Relaxed surfaces of RbTaO3 (R3m)

Miller indices refer to the conventional cell with roughly a = 5.7 Å, c = 7.0 Å. A slab's termination, or an adsorbate's site, needn't be the most stable one. Unless it was free, the lattice is the bulk crystal's, which may come from another functional.

A (10-11) slab (12 O, 4 Rb and 4 Ta atoms), relaxed in r2SCAN with the first 10 atoms held:
20
Lattice="4.048 0 0 -0.005 4.048 0 0 0 30.0997" pbc="T T F"
O 0.041 2.001 11.998
O 2.042 4.005 11.998
Ta 1.97 2.076 12.072
O 2.042 2.004 14.001
Rb 4.036 0.012 14.054
O 0.036 2.006 16.046
O 2.037 4.01 16.046
Ta 1.965 2.081 16.12
O 2.037 2.009 18.049
Rb 4.031 0.017 18.102
O 0.012 2.012 7.754
O 2.031 4.033 7.754
Ta 2.028 2.017 7.998
O 2.035 2.01 9.823
Rb -0.003 4.046 9.935
O 0.002 2.023 20.175
O 2.02 4.044 20.175
Ta 2.016 2.03 20.334
O 2.024 2.022 22.152
Rb 4.047 0.001 22.481
